Relaxed structures: P63/mmc Os(10-10) on F-43m SiC(110)

8 cells of Os(10-10) on 7 of SiC(110), with [1-21-1] along [1-1-4]; the film is strained by +0.8% and −1.4% in the plane and +0.2% along its normal. The learned potential PET-MAD placed the film on the substrate, for up to three pairs of terminations. DFT then relaxed up to 6 Å on each side of the interface, with the rest of the substrate held and the rest of the film rigid, and the same atoms of each slab alone.

The interface (C84Os80Si84), relaxed in r2SCAN+rVV10:
248
Lattice="3.0762 8.7007 0 -9.2285 4.3503 0 0 0 43.2" pbc="T T F"
C -0.002 1.129 7.198
C -6.155 5.479 7.198
C -3.079 5.479 7.198
C -0.002 5.479 7.198
C -6.155 9.83 7.198
C -3.079 9.83 7.198
C -0.002 9.83 7.198
Si -1.542 1.952 7.435
Si -7.694 6.303 7.435
Si -4.618 6.303 7.435
Si -1.542 6.303 7.435
Si 1.534 6.303 7.435
Si -4.618 10.653 7.435
Si -1.542 10.653 7.435
Si -0.001 0.003 8.667
C -4.616 3.291 8.704
C -1.54 3.291 8.704
Si -6.154 4.353 8.667
Si -3.077 4.353 8.667
Si -0.001 4.353 8.667
C -7.692 7.641 8.704
C -4.616 7.641 8.704
C -1.54 7.641 8.704
C 1.536 7.641 8.704
Si -6.154 8.703 8.667
Si -3.077 8.703 8.667
Si -0.001 8.703 8.667
C -4.616 11.992 8.704
C -0.002 1.085 10.249
C -6.154 5.435 10.249
C -3.078 5.435 10.249
C -0.002 5.435 10.249
C -6.154 9.785 10.249
C -3.078 9.785 10.249
C -0.002 9.785 10.249
Si -1.539 2.173 10.275
Si -7.692 6.523 10.275
Si -4.616 6.523 10.275
Si -1.539 6.523 10.275
Si 1.537 6.523 10.275
Si -4.616 10.873 10.275
Si -1.539 10.873 10.275
Si -0.001 0.003 11.79
C -4.616 3.267 11.794
C -1.54 3.267 11.794
Si -6.153 4.353 11.79
Si -3.077 4.353 11.79
Si -0.001 4.353 11.79
C -7.692 7.617 11.794
C -4.616 7.617 11.794
C -1.54 7.617 11.794
C 1.536 7.617 11.794
Si -6.153 8.703 11.79
Si -3.077 8.703 11.79
Si -0.001 8.703 11.79
C -4.616 11.967 11.794
C 0 1.088 13.328
Si -4.614 2.175 13.328
Si -1.538 2.175 13.328
C -6.152 5.438 13.328
C -3.076 5.438 13.328
C 0 5.438 13.328
Si -7.69 6.526 13.328
Si -4.614 6.526 13.328
Si -1.538 6.526 13.328
Si 1.538 6.525 13.328
C -6.152 9.788 13.328
C -3.076 9.788 13.328
C 0 9.788 13.328
Si -4.614 10.876 13.328
Si 0 0 14.866
C -4.614 3.263 14.866
C -1.538 3.263 14.866
Si -6.152 4.35 14.866
Si -3.076 4.35 14.866
Si 0 4.35 14.866
C -7.69 7.613 14.866
C -4.614 7.613 14.866
C -1.538 7.613 14.866
C 1.538 7.613 14.866
Si -6.152 8.701 14.866
Si -3.076 8.701 14.866
Si 0 8.701 14.866
C -4.614 11.963 14.866
C 0 1.088 16.404
Si -4.614 2.175 16.404
Si -1.538 2.175 16.404
C -6.152 5.438 16.404
C -3.076 5.438 16.404
C 0 5.438 16.404
Si -7.69 6.526 16.404
Si -4.614 6.526 16.404
Si -1.538 6.526 16.404
Si 1.538 6.525 16.404
C -6.152 9.788 16.404
C -3.076 9.788 16.404
C 0 9.788 16.404
Si -4.614 10.876 16.404
Si 0 0 17.942
C -4.614 3.263 17.942
C -1.538 3.263 17.942
Si -6.152 4.35 17.942
Si -3.076 4.35 17.942
Si 0 4.35 17.942
C -7.69 7.613 17.942
C -4.614 7.613 17.942
C -1.538 7.613 17.942
C 1.538 7.613 17.942
Si -6.152 8.701 17.942
Si -3.076 8.701 17.942
Si 0 8.701 17.942
C -4.614 11.963 17.942
C 0.004 5.452 19.447
C 0.015 1.093 19.462
Si -4.614 2.178 19.486
Si -1.531 2.179 19.476
C -6.149 5.429 19.496
C -3.079 5.437 19.495
Si -7.68 6.528 19.488
Si -4.615 6.524 19.501
Si -1.541 6.528 19.476
Si 1.553 6.522 19.471
C -6.142 9.782 19.49
C -3.074 9.783 19.499
C 0.007 9.796 19.471
Si -4.604 10.871 19.489
C -4.611 3.238 21.044
C -1.53 3.282 21.002
Si -9.192 4.349 20.981
Si -3.072 4.35 21.045
Si 0.007 4.367 20.961
C -7.688 7.635 21.024
C -1.533 7.643 21.002
C 1.574 7.633 20.993
Si -6.15 8.693 21.04
Si -3.082 8.684 21.043
Si 0.031 8.699 20.99
C -4.594 11.928 21.048
Si -6.152 4.345 21.051
C -4.615 7.608 21.064
C 0.022 1.136 22.449
C 0.018 5.57 22.389
Si -1.496 2.198 22.544
Si -1.533 6.586 22.536
Si 1.586 6.565 22.53
C 0.075 9.766 22.529
C -6.178 5.49 22.579
C -3.052 5.474 22.586
Si -4.611 6.517 22.629
Si -7.724 6.577 22.595
C -6.165 9.773 22.583
Si -4.582 10.816 22.621
Si -1.509 10.779 22.565
C -3.064 9.682 22.654
C -4.587 3.24 23.946
Si -9.112 4.402 23.918
Si -0.133 4.578 23.878
C -1.501 3.343 23.984
Si 0.23 8.663 24.015
Si -3.053 4.341 24.131
Si -6.075 4.353 24.09
C 1.745 7.611 24.1
C -7.931 7.698 24.108
C -4.575 11.979 24.055
C -1.305 7.513 24.172
Si -6.599 8.971 24.24
Si -3.025 8.632 24.277
C -4.418 7.265 24.368
Os -0.711 6.24 25.746
Os -4.912 5.777 25.836
Os -5.724 11.243 25.782
Os -4.497 2.991 25.949
Os -0.292 3.423 25.873
Os -5.154 8.464 25.908
Os -1.131 8.938 25.887
Os 0.112 0.853 26.085
Os -6.811 4.093 26.643
Os -2.609 4.643 26.624
Os -7.213 6.841 26.623
Os 1.225 7.85 26.566
Os -2.231 1.872 26.67
Os 1.641 5.184 26.655
Os -2.958 7.277 26.728
Os -3.374 10.115 26.676
Os -4.722 4.373 28.23
Os -0.482 4.88 28.197
Os -5.113 7.078 28.24
Os -0.86 7.622 28.232
Os -5.495 9.835 28.225
Os -1.255 10.328 28.238
Os -5.874 12.487 28.218
Os -0.116 2.234 28.291
Os -2.421 3.272 28.983
Os -7.03 5.449 28.958
Os -2.789 5.999 29
Os 1.422 6.528 28.969
Os -7.394 8.185 28.971
Os -3.183 8.713 28.971
Os 1.057 9.255 28.958
Os -3.562 11.44 28.983
Os 0.093 0.818 30.584
Os -4.527 3.006 30.591
Os -0.293 3.556 30.579
Os -4.917 5.724 30.589
Os -0.676 6.264 30.587
Os -5.294 8.44 30.576
Os -1.057 8.975 30.57
Os -5.683 11.164 30.592
Os -2.217 1.915 31.362
Os -6.832 4.091 31.362
Os -2.602 4.634 31.362
Os 1.628 5.178 31.362
Os -7.216 6.809 31.362
Os -2.986 7.353 31.362
Os 1.243 7.897 31.362
Os -3.371 10.072 31.362
Os -0.102 2.184 32.964
Os -4.717 4.359 32.964
Os -0.487 4.903 32.964
Os -5.101 7.078 32.964
Os -0.871 7.622 32.964
Os -5.486 9.797 32.964
Os -1.256 10.341 32.964
Os -5.87 12.516 32.964
Os -2.409 3.272 33.753
Os -7.023 5.448 33.753
Os -2.794 5.991 33.753
Os 1.436 6.535 33.753
Os -7.408 8.167 33.753
Os -3.178 8.71 33.753
Os 1.052 9.254 33.753
Os -3.563 11.429 33.753
Os 0.091 0.828 35.313
Os -4.523 3.003 35.313
Os -0.294 3.547 35.313
Os -4.908 5.722 35.313
Os -0.678 6.266 35.313
Os -5.292 8.441 35.313
Os -1.063 8.985 35.313
Os -5.677 11.16 35.313
Os -2.221 1.914 35.98
Os -6.836 4.089 35.98
Os -2.606 4.633 35.98
Os 1.624 5.177 35.98
Os -7.22 6.808 35.98
Os -2.99 7.352 35.98
Os 1.239 7.896 35.98
Os -3.375 10.071 35.98

The strained slab of P63/mmc Os(10-10) alone (Os80), relaxed in r2SCAN+rVV10:
80
Lattice="3.0762 8.7007 0 -9.2285 4.3503 0 0 0 23.04" pbc="T T F"
Os 0.239 0.831 6.499
Os -4.375 3.007 6.499
Os -0.145 3.55 6.499
Os -4.759 5.725 6.499
Os -0.53 6.269 6.499
Os -5.144 8.445 6.499
Os -0.914 8.988 6.499
Os -5.528 11.163 6.499
Os -2.067 1.919 7.179
Os -6.682 4.095 7.179
Os -2.452 4.638 7.179
Os 1.778 5.182 7.179
Os -7.066 6.813 7.179
Os -2.837 7.357 7.179
Os 1.393 7.901 7.179
Os -3.221 10.076 7.179
Os 0.047 2.191 8.76
Os -4.567 4.366 8.76
Os -0.337 4.909 8.76
Os -4.951 7.085 8.76
Os -0.722 7.629 8.76
Os -5.336 9.804 8.76
Os -1.106 10.348 8.76
Os -5.72 12.523 8.76
Os -2.26 3.278 9.524
Os -6.874 5.454 9.524
Os -2.644 5.997 9.524
Os 1.585 6.541 9.524
Os -7.259 8.172 9.524
Os -3.029 8.716 9.524
Os 1.201 9.26 9.524
Os -3.413 11.435 9.524
Os 0.24 0.832 11.133
Os -4.375 3.007 11.133
Os -0.145 3.551 11.133
Os -4.759 5.726 11.133
Os -0.529 6.27 11.133
Os -5.144 8.445 11.133
Os -0.914 8.989 11.133
Os -5.528 11.164 11.133
Os -2.068 1.92 11.908
Os -6.682 4.095 11.908
Os -2.452 4.639 11.908
Os 1.777 5.183 11.908
Os -7.066 6.814 11.908
Os -2.837 7.358 11.908
Os 1.393 7.902 11.908
Os -3.221 10.077 11.908
Os 0.047 2.188 13.509
Os -4.567 4.364 13.509
Os -0.337 4.907 13.509
Os -4.952 7.083 13.509
Os -0.722 7.626 13.509
Os -5.336 9.802 13.509
Os -1.107 10.345 13.509
Os -5.721 12.521 13.509
Os -2.26 3.277 14.299
Os -6.874 5.452 14.299
Os -2.644 5.996 14.299
Os 1.586 6.54 14.299
Os -7.258 8.171 14.299
Os -3.029 8.715 14.299
Os 1.201 9.259 14.299
Os -3.413 11.434 14.299
Os 0.24 0.832 15.859
Os -4.374 3.008 15.859
Os -0.144 3.551 15.859
Os -4.758 5.727 15.859
Os -0.529 6.27 15.859
Os -5.143 8.445 15.859
Os -0.913 8.989 15.859
Os -5.527 11.165 15.859
Os -2.072 1.918 16.526
Os -6.686 4.093 16.526
Os -2.456 4.637 16.526
Os 1.773 5.181 16.526
Os -7.071 6.812 16.526
Os -2.841 7.356 16.526
Os 1.389 7.9 16.526
Os -3.225 10.075 16.526
